Relaxed crystal structures

SrMnSb2 (P4/nmm), relaxed in r2SCAN:
{"group": "P4/nmm", "origin": 2, "cell": {"a": 4.412, "c": 11.703}, "sites": [["Sr", "2c", 0.25, 0.25, 0.2748], ["Mn", "2a", 0.75, 0.25, 0], ["Sb", "2b", 0.75, 0.25, 0.5], ["Sb", "2c", 0.25, 0.25, 0.858]]}

SrMnAs2 (P4/nmm), relaxed in r2SCAN:
{"group": "P4/nmm", "origin": 2, "cell": {"a": 4.061, "c": 11.235}, "sites": [["Sr", "2c", 0.25, 0.25, 0.2797], ["Mn", "2a", 0.75, 0.25, 0], ["As", "2b", 0.75, 0.25, 0.5], ["As", "2c", 0.25, 0.25, 0.8637]]}

SrMnAs2 (Pnma), relaxed in r2SCAN:
{"group": "Pnma", "cell": {"a": 22.267, "b": 4.042, "c": 4.164}, "sites": [["Sr", "4c", 0.1103, 0.25, 0.7061], ["Mn", "4c", 0.2511, 0.25, 0.2061], ["As", "4c", 0.0027, 0.25, 0.1915], ["As", "4c", 0.3181, 0.25, 0.706]]}

Li2MnSi (P4/nmm), relaxed in r2SCAN:
{"group": "P4/nmm", "origin": 2, "cell": {"a": 4.217, "c": 6.249}, "sites": [["Li", "2c", 0.25, 0.25, 0.2616], ["Li", "2b", 0.75, 0.25, 0.5], ["Mn", "2a", 0.75, 0.25, 0], ["Si", "2c", 0.25, 0.25, 0.7667]]}

BaMnAs2 (Cmcm), relaxed in r2SCAN:
{"group": "Cmcm", "cell": {"a": 4.262, "b": 22.357, "c": 4.28}, "sites": [["Ba", "4c", 0, 0.1008, 0.25], ["Mn", "4c", 0, 0.7495, 0.25], ["As", "4c", 0, 0.4725, 0.25], ["As", "4c", 0, 0.3129, 0.25]]}

CaMnSb2 (Pnma), relaxed in r2SCAN:
{"group": "Pnma", "cell": {"a": 22.164, "b": 4.338, "c": 4.365}, "sites": [["Ca", "4c", 0.1126, 0.25, 0.7311], ["Mn", "4c", 0.2503, 0.25, 0.2323], ["Sb", "4c", 0.0015, 0.25, 0.2232], ["Sb", "4c", 0.3263, 0.25, 0.7324]]}

K2MnAs (P4/nmm), relaxed in r2SCAN:
{"group": "P4/nmm", "origin": 2, "cell": {"a": 4.311, "c": 16.905}, "sites": [["K", "2c", 0.25, 0.25, 0.1677], ["K", "2c", 0.25, 0.25, 0.6083], ["Mn", "2a", 0.75, 0.25, 0], ["As", "2c", 0.25, 0.25, 0.9157]]}

BaMnAs2 (P21/m), relaxed in r2SCAN:
{"group": "P2_1/m", "cell": {"a": 4.267, "b": 4.109, "c": 11.782, "beta": 92.15}, "sites": [["Ba", "2e", 0.7246, 0.25, 0.2228], ["Mn", "2e", 0.2502, 0.25, 0.5025], ["As", "2e", 0.1849, 0.25, 0.0053], ["As", "2e", 0.7628, 0.25, 0.6257]]}

CaMnAs2 (P21/m), relaxed in PBE:
{"group": "P2_1/m", "cell": {"a": 4.019, "b": 3.941, "c": 10.504, "beta": 91.26}, "sites": [["Ca", "2e", 0.7329, 0.25, 0.2244], ["Mn", "2e", 0.2502, 0.25, 0.5018], ["As", "2e", 0.2048, 0.25, 0.0051], ["As", "2e", 0.7585, 0.25, 0.6443]]}

CaMnBi2 (P4/nmm), relaxed in r2SCAN:
{"group": "P4/nmm", "origin": 2, "cell": {"a": 4.496, "c": 11.201}, "sites": [["Ca", "2c", 0.25, 0.25, 0.2719], ["Mn", "2a", 0.75, 0.25, 0], ["Bi", "2b", 0.75, 0.25, 0.5], ["Bi", "2c", 0.25, 0.25, 0.8424]]}
